Relaxed point defects in ThMo6S8 (R-3)

Each is one defect in a periodic cell, named by the atoms that it adds and removes. Nearby atoms may have rearranged, and its site needn't be the most stable one. Unless it was free, the lattice is the bulk crystal's, which may come from another functional.

One S vacancy (Mo24S31Th4), relaxed in r2SCAN:
59
Lattice="0 10.5357 3.8196 9.1242 -15.8036 0 9.1242 15.8036 0" pbc="T T T"
Th 4.591 -7.907 0
Th 13.676 -7.874 0
Th 9.105 -0.023 0
Th 9.124 15.804 0.029
Mo 8.247 -11.801 0.806
Mo 10.648 -10.69 0.811
Mo 8.477 -9.165 0.809
Mo 3.667 -3.876 0.811
Mo 12.823 -3.88 0.809
Mo 6.073 -2.759 0.809
Mo 15.22 -2.761 0.806
Mo 3.905 -1.242 0.806
Mo 13.058 -1.237 0.811
Mo 8.271 4.077 0.799
Mo 10.582 5.125 0.799
Mo 8.519 6.602 0.799
S 10.867 -8.267 0.937
S 5.656 -5.277 0.937
S 10.85 -2.259 0.937
S 6.291 -0.329 0.941
S 15.474 -0.325 0.946
S 1.105 2.565 0.946
S 10.223 2.625 0.938
S 6.286 5.638 0.938
S 15.388 5.613 0.941
S 10.864 7.541 0.938
S 5.693 10.52 0.941
S 10.793 13.564 0.946
S 4.576 2.645 1.046
S 13.67 2.641 1.046
S 9.126 10.518 1.046
S 9.124 -5.268 1.08
S 9.129 -0.01 2.767
S 4.551 7.903 2.767
S 13.693 7.911 2.767
S 7.469 12.859 2.846
S 12.502 15.842 2.846
S 7.402 18.709 2.846
S 7.404 -2.995 2.877
S 12.583 0.025 2.88
S 7.378 2.965 2.893
S 2.854 4.894 2.88
S 11.991 4.907 2.893
S 8.003 7.931 2.893
S 17.14 7.909 2.877
S 2.829 10.889 2.877
S 11.935 10.885 2.88
Mo 9.759 3.884 3.014
Mo 7.608 5.41 3.014
Mo 10.005 6.51 3.014
Mo 5.227 11.804 3.004
Mo 14.314 11.794 3.007
Mo 3.057 13.314 3.007
Mo 12.146 13.315 3.01
Mo 5.458 14.431 3.01
Mo 14.536 14.428 3.004
Mo 9.769 19.665 3.01
Mo 7.609 21.178 3.004
Mo 10.002 22.303 3.007
